Relaxed structures from a DFT study of interstitial H near the interface of Si3N4 on the polar faces of GaN

They can include metastable forms and reference structures, such as a clean host or a free molecule. Learned potentials proposed many of the starting structures, and made any amorphous part.

A periodic cell (Ga150H43N292Si100, net moment 1 μB), relaxed in HSE06:
585
Lattice="11.0371 11.4701 0 -11.9201 11.4701 0 -0.2932 -0.2245 23.9293" pbc="T T T"
H -4.248 10.3 0.022
H 7.419 10.297 0.07
N -1.766 12.706 0.443
N 0.025 6.617 0.541
N -0.423 18.11 0.54
N -2.301 4.399 0.703
N -2.745 15.883 0.679
N 0.746 3.54 0.83
N 2.155 8.856 0.841
N -0.949 9.634 0.79
N -7.194 11.093 0.766
N 4.302 11.087 0.779
N -4.939 13.437 0.812
N -8.105 14.179 0.817
N 3.383 14.19 0.84
N 0.311 15.043 0.831
N -5.806 16.448 0.752
N 5.681 16.452 0.771
N 3.04 5.771 0.886
N -3.183 7.36 0.931
N -6.228 8.084 0.904
N 5.248 8.072 0.906
N -10.271 11.915 0.895
N 1.237 11.904 0.861
N 6.531 13.44 0.859
N 2.603 17.255 0.892
N -3.629 18.829 0.938
N 1.699 20.341 0.853
N -1.423 21.124 0.867
N -4.073 10.405 1.008
N 9.62 12.691 0.968
N 7.416 10.39 1.073
Ga -3.192 13.973 1.247
Ga -2.257 10.972 1.316
Ga -0.531 4.862 1.424
Ga 4.737 6.255 1.417
Ga 1.769 7.028 1.372
Ga -1.351 7.835 1.35
Ga 0.83 10.184 1.395
Ga -5.405 11.742 1.444
Ga -0.045 13.155 1.358
Ga 8.24 13.992 1.394
Ga -6.248 14.641 1.398
Ga 5.226 14.647 1.428
Ga -0.978 16.35 1.413
Ga 4.303 17.735 1.423
Ga 1.326 18.507 1.375
Ga -1.798 19.309 1.371
Ga 0.371 21.662 1.429
Ga 0.397 1.687 1.479
Ga 2.563 4.076 1.463
Ga -3.639 5.566 1.466
Ga -7.578 9.344 1.495
Ga 3.905 9.339 1.498
Ga 6.082 11.734 1.469
Ga -8.566 12.371 1.454
Ga 2.928 12.373 1.454
Ga 2.128 15.559 1.469
Ga -4.09 17.03 1.453
Ga -4.49 8.617 1.564
Ga 6.975 8.602 1.583
Ga 9.195 10.912 1.568
N -1.381 7.844 3.314
N -2.268 10.938 3.296
N -0.096 13.213 3.337
N -3.133 13.975 3.266
N -0.963 16.302 3.336
N -1.825 19.31 3.337
N 0.352 1.745 3.433
N 2.556 3.997 3.41
N -0.521 4.826 3.35
N -3.613 5.553 3.389
N 4.803 6.312 3.388
N 1.68 7.088 3.358
N -7.579 9.366 3.416
N 3.898 9.362 3.418
N 0.804 10.122 3.367
N -5.398 11.665 3.398
N 6.082 11.659 3.43
N -8.456 12.416 3.41
N 3.025 12.418 3.408
N 8.32 13.991 3.381
N -6.282 14.729 3.362
N 5.194 14.733 3.39
N 2.115 15.472 3.411
N -4.058 17.017 3.377
N 4.366 17.788 3.393
N 1.238 18.561 3.362
N 0.357 21.593 3.402
N -4.485 8.615 3.467
N 6.985 8.603 3.488
N 9.198 10.907 3.48
Ga -4.919 13.466 3.95
Ga 0.798 3.519 4.038
Ga -2.279 4.284 4.025
Ga 3.013 5.802 3.982
Ga -0.062 6.599 4.022
Ga -3.136 7.338 4.021
Ga 2.11 8.86 4.026
Ga -0.958 9.646 3.977
Ga -4.032 10.429 4.007
Ga -10.239 11.917 4.028
Ga 1.231 11.922 3.985
Ga -1.838 12.707 3.989
Ga 6.54 13.464 4.006
Ga -8.03 14.202 4.031
Ga 3.443 14.205 4.037
Ga 0.35 14.979 3.999
Ga -2.72 15.737 3.979
Ga -5.829 16.496 4.019
Ga 5.651 16.501 4.032
Ga 2.574 17.276 3.984
Ga -0.503 18.064 4.027
Ga -3.582 18.797 4.031
Ga 1.674 20.331 4.035
Ga -6.258 8.085 4.061
Ga 5.211 8.075 4.069
Ga 7.416 10.409 4.081
Ga -7.143 11.158 4.059
Ga 4.329 11.155 4.068
Ga 9.633 12.716 4.065
Ga -1.387 21.09 4.052
N 3.014 5.801 5.949
N -0.958 9.645 5.937
N -4.92 13.456 5.925
N -2.712 15.742 5.932
N -1.394 1.225 6.017
N 0.804 3.516 5.986
N -2.269 4.283 5.97
N -0.073 6.582 5.969
N -3.142 7.345 5.963
N -6.256 8.094 5.995
N 5.215 8.09 6.003
N -9.351 8.871 5.983
N 2.122 8.872 5.974
N -4.03 10.414 5.959
N 7.433 10.405 6.017
N -7.14 11.158 6.003
N 4.33 11.156 6.011
N -10.234 11.922 5.995
N 1.238 11.925 5.96
N -1.834 12.692 5.953
N 6.548 13.452 5.97
N -8.025 14.21 5.982
N 3.449 14.21 5.987
N 0.359 14.978 5.955
N -5.812 16.499 5.962
N 5.668 16.502 5.973
N 2.575 17.272 5.95
N -0.514 18.046 5.973
N -3.585 18.809 5.972
N -1.39 21.104 5.995
Ga 0.379 1.732 6.65
Ga -2.73 2.497 6.613
Ga 2.575 4.023 6.612
Ga -0.503 4.794 6.614
Ga -3.604 5.559 6.58
Ga 4.775 6.294 6.603
Ga 1.706 7.083 6.596
Ga -1.382 7.877 6.606
Ga -4.479 8.625 6.579
Ga 6.991 8.611 6.601
Ga -7.585 9.369 6.617
Ga 3.884 9.367 6.62
Ga -10.667 10.145 6.65
Ga 0.801 10.149 6.62
Ga -2.269 10.91 6.609
Ga 9.206 10.904 6.64
Ga -5.365 11.678 6.598
Ga 6.098 11.676 6.631
Ga -8.474 12.433 6.634
Ga 2.993 12.433 6.628
Ga -0.069 13.199 6.622
Ga -3.164 13.96 6.581
Ga -6.252 14.71 6.591
Ga 5.217 14.716 6.608
Ga 2.126 15.492 6.603
Ga -0.948 16.252 6.594
Ga -4.044 17.016 6.567
Ga 4.336 17.769 6.604
Ga 1.266 18.549 6.598
Ga -1.824 19.333 6.626
N -3.605 5.568 8.514
N 4.784 6.285 8.549
N 1.714 7.086 8.538
N -4.483 8.626 8.523
N 6.991 8.619 8.54
N -3.165 13.964 8.534
N -6.255 14.704 8.542
N -0.933 16.255 8.545
N -4.044 17.03 8.504
N 1.273 18.551 8.539
N 0.39 1.727 8.618
N -2.728 2.499 8.562
N 2.578 4.017 8.567
N -0.488 4.792 8.561
N -6.694 6.287 8.551
N -1.373 7.903 8.555
N -7.584 9.353 8.554
N 3.886 9.354 8.559
N -10.66 10.144 8.614
N 0.811 10.146 8.591
N -2.267 10.907 8.57
N 9.209 10.904 8.596
N -5.373 11.662 8.56
N 6.096 11.662 8.585
N -8.472 12.433 8.587
N 2.998 12.434 8.583
N -0.057 13.196 8.594
N 5.216 14.709 8.557
N 2.13 15.486 8.561
N -1.816 19.365 8.57
Ga -2.277 4.305 9.138
Ga -0.056 6.603 9.147
Ga -3.146 7.355 9.128
Ga -6.243 8.078 9.143
Ga 5.226 8.078 9.147
Ga -2.719 15.765 9.129
Ga -0.497 18.063 9.144
Ga -3.591 18.816 9.131
Ga -1.395 1.226 9.203
Ga -5.355 5.017 9.167
Ga 3.011 5.8 9.202
Ga -9.34 8.849 9.221
Ga 2.128 8.857 9.224
Ga -4.036 10.395 9.188
Ga 7.436 10.393 9.2
Ga -7.158 11.136 9.181
Ga 4.309 11.138 9.188
Ga -1.837 12.696 9.192
Ga -4.929 13.446 9.185
Ga 6.542 13.449 9.2
Ga -8.022 14.218 9.22
Ga 3.448 14.218 9.223
Ga 0.388 14.98 9.241
Ga -5.795 16.483 9.156
Ga 2.571 17.266 9.202
Ga 0.834 3.515 9.252
Ga -0.936 9.678 9.285
Ga -10.21 11.911 9.293
Ga 1.259 11.909 9.283
Ga -1.376 21.143 9.295
N -3.131 7.374 11.042
N -3.577 18.841 11.043
N -1.415 1.241 11.14
N -2.277 4.344 11.058
N -5.334 4.979 11.117
N 3.007 5.804 11.145
N -0.057 6.635 11.065
N -6.224 8.038 11.079
N 5.244 8.045 11.081
N -7.194 11.083 11.117
N 4.275 11.088 11.122
N -1.857 12.71 11.132
N -2.722 15.805 11.052
N -5.778 16.45 11.105
N 2.569 17.266 11.147
N -0.5 18.097 11.062
N 0.834 3.529 11.246
N -9.322 8.817 11.17
N 2.143 8.831 11.181
N -4.045 10.389 11.158
N 7.426 10.391 11.166
N -4.925 13.427 11.151
N 6.547 13.429 11.163
N -8.02 14.223 11.172
N 3.453 14.223 11.177
N 0.388 14.994 11.237
N -0.925 9.74 11.317
N -10.196 11.895 11.272
N 1.272 11.893 11.261
N -1.363 21.206 11.323
Ga -2.708 2.565 11.687
Ga -0.515 4.867 11.656
Ga -3.605 5.621 11.724
Ga -6.677 6.245 11.711
Ga 4.8 6.249 11.701
Ga -1.385 7.895 11.735
Ga -4.475 8.582 11.708
Ga 6.998 8.582 11.704
Ga -7.541 9.27 11.749
Ga -5.438 11.622 11.713
Ga 6.031 11.625 11.72
Ga -3.145 14.029 11.695
Ga -0.96 16.33 11.651
Ga -4.049 17.086 11.716
Ga -1.828 19.36 11.732
Ga 0.354 1.71 11.847
Ga 1.678 7.051 11.82
Ga 3.928 9.278 11.751
Ga -0.09 13.179 11.846
Ga -6.249 14.683 11.77
Ga 5.222 14.684 11.779
Ga 1.235 18.513 11.812
Ga 2.613 4.053 11.92
Ga -2.348 10.999 11.864
Ga 9.127 10.997 11.861
Ga -8.421 12.428 11.865
Ga 3.042 12.429 11.867
Ga 2.164 15.519 11.925
Ga -10.536 10.092 11.988
Ga 0.927 10.103 12.008
H 0.199 1.528 13.39
H -8.138 12.59 13.446
H 3.282 12.579 13.448
H -0.232 12.987 13.39
N -2.548 2.957 13.532
N -5.794 11.474 13.547
N -2.966 14.415 13.547
N -0.675 5.196 13.591
N -3.383 5.773 13.64
N -6.449 6.081 13.606
N 5.031 6.099 13.591
N -1.475 7.815 13.632
N -4.481 8.27 13.598
N 6.986 8.275 13.592
N 5.663 11.484 13.555
N -1.122 16.657 13.583
N -3.835 17.234 13.63
N -1.923 19.271 13.627
N 1.405 7.128 13.742
N -7.393 8.648 13.736
N 4.057 8.676 13.742
N 0.962 18.581 13.736
N 2.976 4.284 13.79
N 2.509 15.746 13.802
N -9.839 9.787 13.902
N -2.879 11.463 13.935
N 8.579 11.464 13.917
N -6.319 14.598 13.86
N 5.135 14.593 13.88
H -0.001 4.54 14.006
N 1.563 9.811 13.963
H -0.457 15.993 14.006
Si -2.318 4.566 14.077
H -7.199 9.583 14.122
H 4.265 9.61 14.125
H -5.348 14.848 14.073
H 6.106 14.85 14.091
Si -2.761 16.035 14.076
Si -3.52 18.875 14.143
Si -3.065 7.412 14.156
Si -5.962 7.587 14.197
Si 5.497 7.607 14.187
Si -0.213 6.836 14.265
Si -7.339 16.116 14.345
Si -0.658 18.292 14.257
H 0.5 2.681 14.423
H 9.331 10.97 14.449
Si 4.111 16.107 14.364
Si 2.384 8.338 14.484
H -2.141 10.97 14.485
H 0.017 14.121 14.468
Si 1.971 19.774 14.464
Si -4.503 11.174 14.62
Si 6.964 11.18 14.616
Si -6.292 12.803 14.573
Si 5.176 12.81 14.589
Si -3.066 13.181 14.71
Si 8.406 13.184 14.681
N 0.6 3.397 15.145
Si -10.502 10.581 15.18
N 0.116 14.867 15.158
Si 2.216 3.921 15.264
Si 0.899 10.594 15.26
N -4.643 12.839 15.281
N 6.835 12.844 15.283
Si 1.735 15.382 15.273
N -10.322 12.26 15.417
N 1.085 12.271 15.513
N -1.179 22.095 15.54
N -2.254 4.3 15.742
N -0.802 10.645 15.685
N -2.711 15.788 15.742
N -1.324 1.828 15.816
N -8.507 14.223 15.829
N -3.456 19.319 15.847
N -5.763 7.635 15.907
N 5.691 7.654 15.896
N -2.995 7.852 15.863
N -4.873 10.169 15.926
N 6.593 10.177 15.922
N -7.233 11.935 15.893
N 4.222 11.945 15.902
N -1.809 13.304 15.909
N 2.924 14.215 15.851
N -0.373 6.793 16.015
N -0.833 18.242 16.002
Si -0.036 0.79 16.124
Si -0.826 3.448 16.144
N -7.177 16.314 16.07
N 4.256 16.304 16.094
N -8.65 8.014 16.156
N 2.808 8.046 16.174
Si -8.857 12.656 16.241
Si -1.301 14.928 16.173
Si -0.533 12.272 16.288
Si 2.583 12.653 16.281
H -2.4 5.093 16.351
N 1.987 5.262 16.399
Si -4.427 8.584 16.441
Si 7.037 8.587 16.427
H -2.877 16.574 16.354
N 1.505 16.723 16.404
N -10.157 10.009 16.824
Si -1.661 7.575 16.905
Si -7.083 7.918 16.896
Si 4.383 7.941 16.898
N 1.29 10.027 16.9
Si -6.188 10.864 16.914
Si 5.271 10.872 16.909
Si -2.114 19.044 16.877
Si -7.334 14.821 16.958
Si 4.085 14.816 16.988
Si 0.525 5.762 17.142
H -5.465 13.511 17.058
H 5.96 13.522 17.061
Si 3.488 5.403 17.19
Si 2.998 16.869 17.206
Si 0.048 17.218 17.151
Si -0.78 21.647 17.173
Si -0.361 10.196 17.305
N -7.224 9.572 17.504
N 4.246 9.587 17.519
N -0.374 4.237 17.57
Si -8.954 9.154 17.57
Si 2.515 9.168 17.6
N -0.851 15.684 17.613
N -6.192 13.83 17.701
N 5.241 13.831 17.718
N -0.084 0.307 17.823
H -4.664 6.057 17.848
H -5.103 17.519 17.836
N -1.168 8.907 17.945
N -9.321 12.845 17.874
N 2.151 12.829 17.928
N -1.6 20.398 17.874
N -0.582 11.783 18.009
N -2.07 6.419 18.096
N 4.088 6.709 18.098
N 7.08 8.775 18.139
N -2.516 17.91 18.082
N 3.625 18.169 18.103
N 3.564 4.016 18.183
N -4.388 8.768 18.154
N -5.074 11.59 18.175
N 6.389 11.599 18.158
N 3.052 15.478 18.208
H -9.852 12.101 18.299
H 1.612 12.085 18.342
H 8.283 13.667 18.383
N 0.614 6.742 18.591
N 0.162 18.227 18.574
H -3.194 13.624 18.732
N -1.836 2.23 18.813
Si -3.548 5.994 18.806
Si 7.368 10.376 18.842
Si -3.985 17.467 18.791
Si -4.108 10.363 18.88
Si -9.178 14.209 18.893
Si 2.23 14.202 18.943
Si -1.42 3.92 18.963
Si -1.086 0.72 19.131
Si -6.031 12.76 19.15
Si 5.453 12.751 19.146
N -2.261 13.685 19.126
Si -1.851 15.367 19.052
N -3.12 4.425 19.337
N -9.378 8.857 19.308
N 2.117 8.851 19.335
N -3.554 15.907 19.34
Si -0.899 6.502 19.382
N 8.994 10.723 19.366
Si -1.552 12.156 19.424
Si -1.35 18.002 19.366
N -2.495 10.671 19.5
Si -1.365 9.292 19.645
Si -1.805 20.803 19.572
Si -4.971 8.125 19.719
Si 6.521 8.143 19.711
Si 4.296 6.29 19.821
Si 3.838 17.747 19.823
N 1.406 3.084 19.926
Si 1.614 7.271 19.936
N -6.928 11.379 19.944
Si 1.16 18.746 19.923
N 4.539 11.407 19.952
N -8.015 13.721 20.04
N 0.855 14.507 19.969
N -0.539 4.946 20.053
N 3.369 13.765 20.127
N -0.984 16.467 20.07
N -6.48 16.377 20.18
N 4.987 16.377 20.182
N -4.411 18.341 20.238
N 2.586 5.879 20.27
N -3.977 6.861 20.253
N -1.576 7.765 20.322
N -6.58 7.926 20.266
N 4.916 7.944 20.266
N -4.831 9.75 20.318
N 6.679 9.775 20.305
N 2.119 17.342 20.268
N -2.026 19.287 20.284
Si -4.352 4.024 20.446
N -9.769 11.808 20.448
N 5.942 13.948 20.359
N -5.492 13.953 20.364
Si -4.797 15.524 20.438
Si -9.768 10.082 20.54
N 1.7 11.791 20.509
N -0.482 21.413 20.539
Si 1.155 4.67 20.601
N -0.019 9.883 20.596
Si 1.727 10.065 20.58
Si 0.684 16.138 20.611
Si -7.002 14.826 20.744
N -0.488 1.085 20.77
Si -6.694 9.735 20.791
Si 4.798 9.754 20.799
Si -8.134 12.182 20.778
Si 3.334 12.203 20.805
Si 4.45 14.842 20.757
Si 1.145 1.645 20.935
H -0.846 22.241 21.013
H -0.377 10.696 21.111
N -0.927 12.404 21.142
Si 0.69 13.075 21.055
N 0.697 7.34 21.546
Si -2.783 7.367 21.474
H 0.147 8.197 21.501
N 0.242 18.849 21.534
Si -3.217 18.86 21.454
H -0.312 19.703 21.482
Si -1.971 1.641 21.563
N -8.351 9.898 21.645
N 3.155 9.893 21.668
Si -4.217 10.087 21.917
Si 7.284 10.1 21.915
N -4.12 4.298 22.184
N -3.551 11.744 22.154
N 8.03 11.736 22.188
N -4.562 15.785 22.176
N 0.772 4.797 22.313
N -3.278 8.737 22.325
N 8.2 8.738 22.328
N 0.328 16.31 22.321
N -2.374 17.508 22.346
N -1.934 6.014 22.364
N -5.957 10.14 22.396
N 5.551 10.167 22.393
N -7.424 15.092 22.391
N 4.071 15.105 22.417
N 1.644 2.263 22.483
N -1.363 3.015 22.526
H -4.356 12.29 22.477
N -7.855 12.405 22.453
N 3.632 12.411 22.481
Si -2.115 12.729 22.504
N 1.231 13.779 22.538
N -1.803 14.508 22.521
H -5.989 6.117 22.573
H 5.46 6.114 22.558
Si -0.165 6.207 22.644
H 7.245 12.267 22.585
Si -0.613 17.716 22.639
Si -2.955 15.876 22.834
Si -2.52 4.388 22.857
Si -7.437 10.825 22.943
Si -6.153 16.188 22.928
Si 5.339 16.188 22.948
Si 0.367 3.305 23.031
Si 4.067 10.833 22.958
Si -8.519 13.862 23.023
Si 2.982 13.878 23.048
Si -0.067 14.83 23.039
H -1.312 9.392 23.701
H -6.48 7.91 23.815
H 5.005 7.905 23.818
H 1.919 8.633 23.751
H 1.45 20.126 23.762
H -1.843 20.94 23.783
H -3.528 7.292 23.851
H 9.281 12.344 23.89
H -3.967 18.773 23.858
